Relaxed point defects in Zn2SSe (P-4m2)

Each is one defect in a periodic cell, named by the atoms that it adds and removes. Nearby atoms may have rearranged, and its site needn't be the most stable one. Unless it was free, the lattice is the bulk crystal's, which may come from another functional.

Zn in place of one S atom (S11Se12Zn25, charge -2), relaxed in r2SCAN+rVV10:
48
Lattice="-3.8921 -7.7843 -5.5026 3.8921 -7.7843 5.5026 -7.7843 3.8921 5.5026" pbc="T T T"
Se -5.711 -5.876 -2.877
Se -2.089 -5.851 -2.918
Se -1.996 -9.764 -2.799
Zn -5.819 -7.763 -1.378
Zn -1.957 -7.748 -1.427
Zn -5.712 -3.977 -1.38
Zn -1.907 -3.927 -1.443
Zn -1.953 -11.646 -1.328
S -7.75 -7.759 -0.014
S -3.859 -7.752 -0.05
S -7.544 -3.852 0.03
S -3.803 -3.887 -0.029
Zn -0.013 -13.789 0.488
Zn -3.84 -9.707 1.232
Zn -0.091 -2.312 1.211
Zn -0.014 -6.021 1.301
Zn -7.813 -5.805 1.295
Zn -3.859 -5.818 1.274
Zn -3.874 -1.959 1.305
Zn 0.085 -9.728 1.376
Zn -7.791 -1.946 1.383
Se -5.758 -9.65 2.683
Se -1.936 -9.735 2.746
Se -5.812 -5.766 2.716
Se 1.909 -5.821 2.719
Se -1.952 -5.88 2.777
Se -1.962 -2.04 2.808
Se -5.807 -1.902 2.786
Se 1.945 -9.578 2.899
Zn -2.067 -7.817 4.235
Zn -5.829 -7.717 4.154
Zn -5.829 -3.853 4.222
Zn -5.834 0.091 4.213
Zn -1.97 -3.938 4.276
Zn -5.745 -11.249 4.591
Zn 1.894 -7.389 4.683
S -7.771 -7.66 5.426
S -7.817 -3.992 5.438
S -7.801 -0.318 5.413
Zn -7.732 3.412 5.415
S 0.005 -3.926 5.53
S -3.965 -7.755 5.576
S -0.213 -7.748 5.609
S -3.911 -3.901 5.562
Zn -3.893 -1.91 6.833
Zn -3.912 -5.82 6.948
Zn -0.062 -5.824 6.982
Se -1.982 -5.641 8.432

Zn in place of one S atom (S11Se12Zn25, charge -4), loosely relaxed in r2SCAN+rVV10:
48
Lattice="-3.8921 -7.7843 -5.5026 3.8921 -7.7843 5.5026 -7.7843 3.8921 5.5026" pbc="T T T"
Se -2.025 -9.764 -2.732
Se -5.881 -5.765 -2.656
Se -2.059 -5.719 -2.713
Zn -1.884 -11.735 -1.382
Zn -1.916 -7.745 -1.406
Zn -5.85 -7.76 -1.311
Zn -1.846 -3.776 -1.329
Zn -5.819 -3.844 -1.182
S -0.023 -7.782 -0.021
S -7.818 -7.722 -0.015
S -3.856 -7.744 -0.041
S -7.772 -3.837 -0.007
S -3.817 -3.845 0.038
Zn -10.617 -3.949 0.7
Zn -0.489 -1.842 0.859
Zn -0.334 -13.726 0.976
Zn -3.826 -9.741 1.207
Zn 0.103 -9.722 1.313
Zn 0.082 -5.872 1.345
Zn -3.863 -5.812 1.289
Zn -7.887 -5.743 1.311
Zn -7.923 -1.98 1.347
Zn -3.915 -1.882 1.336
Se -5.802 -9.674 2.554
Se -1.924 -9.747 2.716
Se -5.846 -5.825 2.708
Se 1.955 -9.586 2.791
Se 1.956 -5.971 2.804
Se -1.939 -5.881 2.771
Se -5.893 -1.944 2.754
Se -2.02 -2.001 2.875
Zn -6.565 -11.683 3.843
Zn -5.894 -7.833 4.129
Zn -5.861 -3.895 4.19
Zn -5.865 0.056 4.175
Zn -1.949 -7.845 4.252
Zn -1.976 -3.95 4.267
Zn 2.863 -7.716 4.875
S 0.015 -7.854 5.429
S -3.97 -7.848 5.451
S -7.765 -7.693 5.474
S 0.028 -3.955 5.482
S -3.942 -3.926 5.518
S -7.736 -0.108 5.522
Zn 0.069 -5.97 6.744
Zn -3.999 -5.938 6.8
Zn -3.994 -1.887 6.789
Se -1.935 -5.909 8.083

Zn in place of one S atom (S11Se12Zn25, charge +3, atomic moments summing to 0.5 μB), relaxed in r2SCAN+rVV10:
48
Lattice="-3.8921 -7.7843 -5.5026 3.8921 -7.7843 5.5026 -7.7843 3.8921 5.5026" pbc="T T T"
Se -5.899 -5.865 -2.756
Zn -1.964 -11.65 -1.296
Zn -1.947 -7.787 -1.285
Zn -1.932 -3.931 -1.324
Zn -5.809 -7.787 -1.169
Zn -5.78 -3.791 -1.219
S -3.899 -11.63 0
S -3.854 -7.771 0.021
S -7.708 -3.908 0.045
S -3.844 -3.949 -0.011
Zn -1.584 0.008 1.075
Zn -3.901 -9.693 1.328
Zn 0.006 -9.683 1.282
Zn -7.734 -5.89 1.309
Zn 0.036 -5.877 1.278
Zn -3.992 -2.062 1.292
Zn -7.756 -1.914 1.284
Zn -3.882 -5.854 1.354
Zn 0.018 -13.193 1.53
Zn 0.046 -2.4 1.529
Se -1.928 -9.733 2.748
Se -9.689 -5.817 2.736
Se -1.896 -5.822 2.739
Se -9.703 -1.984 2.72
Se -1.978 -1.908 2.73
Se -5.855 -9.687 2.769
Se -5.824 -5.835 2.761
Se -5.854 -1.96 2.757
Zn -5.335 -11.662 3.898
Zn 1.62 -7.785 3.923
Zn -2.061 -7.771 4.133
Zn -5.801 -7.745 4.223
Zn -5.855 -3.903 4.188
Zn -5.773 -0.03 4.188
Zn -1.953 -3.979 4.268
S -7.756 -0.064 5.431
S -3.889 -7.763 5.525
S -0.024 -7.793 5.546
S -7.786 -7.72 5.457
S -7.784 -3.89 5.485
S -3.901 -3.873 5.474
S -3.885 -0.021 5.515
Zn -3.906 -5.789 6.765
Zn -0.126 -5.76 6.783
Zn -3.874 -1.978 6.787
Se -5.821 -5.884 8.238
Se -5.807 -1.899 8.249
Se -2.005 -5.851 8.274

Zn in place of one S atom (S11Se12Zn25, charge -1, atomic moments summing to 0.6 μB), relaxed in r2SCAN+rVV10:
48
Lattice="-3.8921 -7.7843 -5.5026 3.8921 -7.7843 5.5026 -7.7843 3.8921 5.5026" pbc="T T T"
Se -5.645 -5.912 -2.955
Se -1.983 -9.786 -2.792
Zn -5.824 -7.75 -1.384
Zn -1.962 -7.821 -1.372
Zn -5.726 -4.006 -1.431
Zn -1.979 -11.728 -1.34
Zn -1.912 -3.899 -1.34
Zn -0.153 -0.26 -0.057
S -7.749 -7.758 -0.012
S -3.876 -7.763 -0.045
S -0.032 -7.841 -0.044
S -7.583 -3.869 0.003
S -3.845 -3.883 -0.027
Zn 0.509 -13.672 0.784
Zn -3.878 -9.717 1.24
Zn -0.028 -9.755 1.28
Zn -0.011 -5.955 1.313
Zn -7.796 -5.815 1.298
Zn -3.858 -5.823 1.272
Zn -0.086 -2.189 1.274
Zn -3.889 -1.953 1.308
Zn -7.697 -1.949 1.355
Se -1.968 -9.741 2.74
Se 1.873 -9.728 2.749
Se -5.793 -9.633 2.697
Se -5.81 -5.737 2.709
Se -9.692 -1.953 2.731
Se -1.956 -5.876 2.768
Se 1.913 -5.904 2.756
Se -1.977 -2.018 2.801
Se -5.785 -1.887 2.815
Zn -5.825 -7.675 4.137
Zn -2.084 -7.814 4.223
Zn -5.831 -3.85 4.23
Zn -5.826 0.107 4.218
Zn 1.695 -7.823 4.342
Zn -1.984 -3.939 4.253
Zn -5.787 -11.208 4.592
S -7.786 -7.714 5.398
S -0.014 -3.919 5.51
S -7.779 -0.186 5.474
S -3.968 -7.756 5.577
S -0.232 -7.743 5.605
S -3.909 -3.897 5.561
Zn -3.907 -1.914 6.83
Zn -3.874 -5.808 6.936
Zn -0.036 -5.792 6.969
Se -1.988 -5.598 8.475

Zn in place of one S atom (S11Se12Zn25, charge -3, atomic moments summing to 0.5 μB), loosely relaxed in r2SCAN+rVV10:
48
Lattice="-3.8921 -7.7843 -5.5026 3.8921 -7.7843 5.5026 -7.7843 3.8921 5.5026" pbc="T T T"
Se -2.097 -9.69 -2.89
Se -2.12 -5.803 -2.873
Se -5.895 -5.763 -2.653
Zn -1.922 -11.63 -1.467
Zn -1.929 -7.757 -1.439
Zn -1.861 -3.895 -1.45
Zn -5.834 -7.768 -1.309
Zn -5.708 -3.825 -1.246
S -3.849 -11.698 -0.021
S -7.782 -7.761 0.018
S -3.847 -7.749 -0.035
S -3.76 -3.857 0.021
S -7.604 -3.834 0.005
Zn -11.023 -4.026 0.576
Zn -0.719 -2.025 0.637
Zn -0.456 -13.651 0.892
Zn -3.84 -9.722 1.237
Zn 0.106 -9.705 1.299
Zn -7.86 -5.767 1.315
Zn -3.858 -5.819 1.29
Zn -7.876 -1.952 1.339
Zn 0.092 -5.926 1.364
Zn -3.899 -1.915 1.358
Se -5.778 -9.734 2.669
Se -1.904 -9.716 2.715
Se -5.833 -5.838 2.72
Se 1.952 -9.598 2.818
Se 1.979 -5.965 2.841
Se -1.927 -5.862 2.776
Se -5.872 -1.944 2.761
Se -1.993 -2.004 2.863
Zn -5.79 -11.666 4.225
Zn -5.867 -7.821 4.169
Zn -1.962 -7.817 4.232
Zn -5.85 -3.898 4.193
Zn -5.815 0.05 4.189
Zn -1.964 -3.928 4.277
Zn 2.383 -7.692 4.964
S -7.807 -7.662 5.424
S -7.816 -3.902 5.449
S -7.751 -0.216 5.44
S -3.94 -7.797 5.495
S -0.047 -7.813 5.517
S -3.927 -3.916 5.529
Zn 0.012 -5.878 6.798
Zn -3.941 -1.928 6.841
Zn -3.967 -5.875 6.851
Se -1.938 -5.827 8.196

Zn in place of one Se atom (S12Se11Zn25, charge +4), relaxed in r2SCAN+rVV10:
48
Lattice="-3.8921 -7.7843 -5.5026 3.8921 -7.7843 5.5026 -7.7843 3.8921 5.5026" pbc="T T T"
Se -5.81 -5.86 -2.806
Zn -1.9 -11.648 -1.421
Zn -5.977 -3.763 -1.393
Zn -5.957 -7.957 -1.328
Zn -4.059 -5.839 -1.219
Zn -1.818 -8.198 -0.999
Zn -1.854 -3.471 -0.975
S -3.828 -11.655 -0.079
S -3.852 -7.735 -0.009
S -7.813 -3.91 -0.03
S -3.893 -3.936 -0.005
Zn -0.36 -13.622 0.838
Zn -7.437 -1.937 0.999
Zn 0.056 -9.757 1.317
Zn -7.727 -5.857 1.268
Zn 0.059 -5.827 1.326
Zn 0.029 -1.926 1.303
Zn -3.889 -9.961 1.439
Zn -3.954 -1.704 1.492
Zn -3.829 -5.833 1.579
Se -5.848 -9.708 2.711
Se -1.902 -9.656 2.711
Se -9.69 -5.763 2.686
Se -1.929 -2.008 2.7
Se -5.858 -5.842 2.759
Se -1.836 -5.831 2.794
Se -5.925 -1.973 2.801
Zn -5.836 -11.644 4.121
Zn 1.961 -7.822 4.097
Zn -5.794 -7.8 4.16
Zn -1.946 -7.757 4.212
Zn -5.775 -3.947 4.213
Zn -1.947 -3.895 4.222
Zn -5.807 0.038 4.157
S -7.751 -7.73 5.436
S -3.892 -7.754 5.487
S 0.042 -7.813 5.451
S -3.86 -3.9 5.497
S -7.691 0 5.528
S -3.904 -0.005 5.493
S -7.686 -3.886 5.555
Zn -0.163 -5.83 6.584
Zn -3.802 -5.818 6.8
Zn -3.893 -1.964 6.767
Se -5.774 -5.919 8.202
Se -1.873 -5.823 8.231
Se -5.792 -1.953 8.241
S -3.875 -3.949 10.932

Zn in place of one Se atom (S12Se11Zn25, charge -2), relaxed in r2SCAN+rVV10:
48
Lattice="-3.8921 -7.7843 -5.5026 3.8921 -7.7843 5.5026 -7.7843 3.8921 5.5026" pbc="T T T"
Se -5.956 -5.884 -2.814
Se -1.934 -9.384 -2.644
Zn -1.948 -11.501 -1.399
Zn -5.812 -3.952 -1.362
Zn -5.893 -7.746 -1.278
Zn -2.027 -7.127 -1.061
Zn -1.821 -4.558 -1.069
S -0.064 -11.718 -0.08
S -7.721 -3.87 -0.06
S -3.901 -3.902 0.003
S -3.993 -7.778 0.09
S 0.037 -7.804 0.074
S -7.814 -7.732 0.071
Zn -0.034 -13.776 1.292
Zn -3.908 -9.753 1.312
Zn 0.047 -9.825 1.265
Zn -3.97 -5.802 1.349
Zn 0.095 -5.835 1.318
Zn -7.837 -5.725 1.341
Zn -3.824 -1.959 1.284
Zn -7.744 -1.801 1.33
Zn 0.089 -1.853 1.352
Zn -9.735 -1.956 2.395
Se -1.928 -9.755 2.702
Se -1.921 -5.782 2.692
Se 1.916 -10.103 2.781
Se -5.842 -9.767 2.768
Se -5.888 -5.817 2.806
Se 1.966 -5.848 2.819
Se -5.708 -1.933 2.753
Se -1.902 -1.908 2.765
Zn 1.913 -8.012 4.044
Zn -1.897 -7.766 4.082
Zn -5.824 -11.722 4.231
Zn -5.849 -7.808 4.226
Zn -1.975 -3.866 4.194
Zn -5.851 -3.848 4.222
Zn -5.826 -0.007 4.201
S 0.015 -7.818 5.427
S -3.805 -7.708 5.357
S -3.897 -3.884 5.542
S -0.009 -3.883 5.458
S -7.675 0.046 5.611
Zn -0.069 -5.865 6.74
Zn -3.974 -5.894 6.813
Zn -3.909 -1.922 6.832
Se -1.992 -5.859 8.221
S -3.98 -3.988 10.857

Zn in place of one Se atom (S12Se11Zn25, charge -4), relaxed in r2SCAN+rVV10:
48
Lattice="-3.8921 -7.7843 -5.5026 3.8921 -7.7843 5.5026 -7.7843 3.8921 5.5026" pbc="T T T"
Se -5.842 -5.851 -2.869
Zn -2.911 -5.999 -1.87
Zn -1.5 -4.1 -1.683
Zn -1.967 -11.708 -1.258
Zn -5.825 -7.718 -1.323
Zn -5.904 -3.993 -1.281
S -0.022 -11.656 -0.031
S -7.809 -3.938 -0.005
S -3.969 -3.795 0.007
S -3.99 -7.838 0.063
Zn -3.936 -5.793 1.172
Zn 0.589 -13.623 1.277
Zn -0.013 -9.787 1.344
Zn -3.966 -9.72 1.348
Zn -7.821 -5.846 1.253
Zn 0.013 -5.82 1.252
Zn -4.017 -1.939 1.354
Zn 0.043 -1.857 1.354
Zn -8.749 -1.872 2.073
Se -5.849 -5.801 2.729
Se -1.956 -5.818 2.677
Se -5.963 -1.913 2.725
Se -1.966 -1.904 2.732
Se -5.892 -9.761 2.829
Se -1.99 -9.75 2.764
Se 1.923 -9.672 2.765
Se -9.703 -5.945 2.781
Se 1.929 -5.845 2.77
Zn -8.98 -3.719 3.655
Zn -1.919 -3.871 4.139
Zn -2.039 -7.753 4.173
Zn 1.895 -7.791 4.232
Zn -5.823 -7.722 4.223
Zn -5.787 -3.817 4.17
Zn -5.838 -0.049 4.209
Zn -5.833 -11.75 4.259
S -3.911 -7.753 5.486
S -0.073 -7.766 5.481
S 3.842 -7.801 5.462
S -3.837 -3.858 5.485
S -0.044 -3.905 5.522
S -3.887 -0.036 5.493
S -7.633 -3.942 5.605
S -7.696 0.079 5.603
Zn -3.973 -5.849 6.752
Zn -3.891 -1.94 6.826
Zn -0.075 -5.867 6.867
Se -2.051 -5.862 8.252

Zn in place of one Se atom (S12Se11Zn25, charge +3, atomic moments summing to 0.5 μB), relaxed in r2SCAN+rVV10:
48
Lattice="-3.8921 -7.7843 -5.5026 3.8921 -7.7843 5.5026 -7.7843 3.8921 5.5026" pbc="T T T"
Se -5.778 -5.859 -2.732
Zn -3.499 -5.843 -1.599
Zn -1.927 -11.642 -1.375
Zn -5.923 -7.89 -1.281
Zn -5.91 -3.813 -1.336
Zn -1.87 -7.997 -1.114
Zn -1.891 -3.681 -1.109
S -3.848 -11.658 -0.04
S -3.902 -7.716 0.002
S -3.927 -3.95 0.003
S -7.814 -3.909 -0.022
Zn -0.278 -13.624 0.956
Zn -7.458 -1.941 1.028
Zn 0.022 -9.732 1.316
Zn -7.761 -5.853 1.291
Zn 0.021 -5.822 1.35
Zn -0.018 -1.936 1.316
Zn -3.879 -9.83 1.358
Zn -3.931 -1.855 1.4
Zn -3.893 -5.834 1.479
Se -5.842 -9.71 2.707
Se -1.922 -9.689 2.737
Se -9.726 -5.762 2.712
Se -1.955 -1.976 2.744
Se -5.877 -5.835 2.775
Se -1.908 -5.833 2.777
Se -5.901 -1.973 2.795
Zn -5.831 -11.649 4.121
Zn 1.958 -7.825 4.132
Zn -5.808 -7.799 4.167
Zn -1.932 -7.76 4.207
Zn -5.816 -3.937 4.234
Zn -1.946 -3.901 4.222
Zn -5.835 0.031 4.172
S -3.894 -7.757 5.496
S 0.04 -7.819 5.478
S -7.758 -7.742 5.461
S -3.878 -3.899 5.504
S -7.738 -0.004 5.525
S -3.926 -0.002 5.504
S -7.744 -3.868 5.55
Zn -0.06 -5.839 6.666
Zn -3.826 -5.818 6.815
Zn -3.912 -1.961 6.786
Se -5.801 -5.919 8.221
Se -1.875 -5.832 8.232
Se -5.818 -1.947 8.263
S -3.868 -3.936 10.956

Zn in place of one Se atom (S12Se11Zn25, charge -1, atomic moments summing to 0.6 μB), relaxed in r2SCAN+rVV10:
48
Lattice="-3.8921 -7.7843 -5.5026 3.8921 -7.7843 5.5026 -7.7843 3.8921 5.5026" pbc="T T T"
Se -5.791 -5.885 -2.852
Se -1.963 -9.361 -2.658
Zn -1.977 -11.477 -1.398
Zn -5.783 -3.963 -1.385
Zn -5.852 -7.742 -1.295
Zn -1.927 -7.18 -0.964
Zn -1.893 -4.498 -0.973
S -7.734 -3.939 -0.127
S -7.807 -7.751 0.027
S -3.955 -7.769 0.085
S 0.074 -7.79 0.133
S -3.933 -3.894 0.052
Zn 0.065 -13.657 1.1
Zn -7.847 -1.954 1.138
Zn 0.069 -9.809 1.327
Zn -3.895 -9.747 1.315
Zn -7.873 -5.769 1.319
Zn -3.91 -1.931 1.324
Zn -3.97 -5.817 1.368
Zn 0.11 -5.818 1.385
Zn 0.028 -1.856 1.365
Zn -9.747 -1.948 2.503
Se -5.844 -9.749 2.743
Se -1.924 -9.748 2.723
Se -1.932 -5.792 2.725
Se -5.883 -1.938 2.721
Se 1.958 -10.108 2.819
Se -5.915 -5.799 2.773
Se -1.963 -1.926 2.781
Se 1.995 -5.833 2.85
Zn -5.826 -11.733 4.143
Zn 1.929 -7.994 4.081
Zn -1.919 -7.77 4.122
Zn -5.852 -7.778 4.169
Zn -1.982 -3.879 4.231
Zn -5.858 -3.847 4.212
Zn -5.845 -0.009 4.193
S -3.86 -7.754 5.381
S 0.016 -7.818 5.438
S -7.834 -7.747 5.392
S -3.922 -3.901 5.542
S 0 -3.879 5.472
S -7.692 0.039 5.629
Zn -3.95 -5.906 6.813
Zn 0.029 -5.862 6.752
Zn -3.914 -1.929 6.817
Se -1.938 -5.88 8.184
S -3.927 -3.971 10.864

Zn in place of one Se atom (S12Se11Zn25, charge -3, atomic moments summing to 0.5 μB), loosely relaxed in r2SCAN+rVV10:
48
Lattice="-3.8921 -7.7843 -5.5026 3.8921 -7.7843 5.5026 -7.7843 3.8921 5.5026" pbc="T T T"
Se -5.737 -5.802 -2.852
Se -1.932 -9.829 -2.721
Zn -2.57 -5.987 -2.15
Zn -1.977 -11.734 -1.297
Zn -5.81 -7.674 -1.303
Zn -5.865 -3.921 -1.31
Zn -2.022 -4.03 -1.117
S -7.835 -3.996 -0.058
S -3.917 -11.637 0.007
S -3.899 -7.731 -0.026
S 0.002 -3.8 0.118
S -4.048 -3.703 0.158
Zn 0.502 -13.612 1.15
Zn -3.933 -5.79 1.217
Zn -3.92 -9.621 1.27
Zn -7.826 -5.899 1.273
Zn -0.021 -5.811 1.284
Zn 0.017 -9.817 1.386
Zn 0.015 -1.836 1.372
Zn -4.066 -1.792 1.464
Zn -8.679 -2.356 1.593
Se -5.858 -5.783 2.742
Se -1.976 -5.815 2.724
Se 1.956 -9.845 2.819
Se -5.853 -9.724 2.767
Se -1.984 -9.703 2.765
Se 1.927 -5.888 2.759
Se -6.067 -1.882 2.759
Se -1.986 -1.87 2.769
Zn -8.788 -3.786 3.68
Zn -5.877 -11.734 4.166
Zn 1.873 -7.87 4.173
Zn -5.823 -7.723 4.208
Zn -2.037 -7.744 4.239
Zn -1.936 -3.855 4.165
Zn -5.765 -3.794 4.192
Zn -5.906 -0.011 4.233
S 3.827 -7.822 5.411
S -7.815 -7.747 5.445
S -3.94 -7.824 5.528
S -0.047 -7.721 5.504
S -3.846 -3.892 5.517
S -3.905 -0.036 5.47
S -7.591 -3.955 5.667
Zn -3.939 -5.904 6.782
Zn -3.894 -1.942 6.814
Zn 0.029 -5.794 6.862
Se -1.981 -5.87 8.222
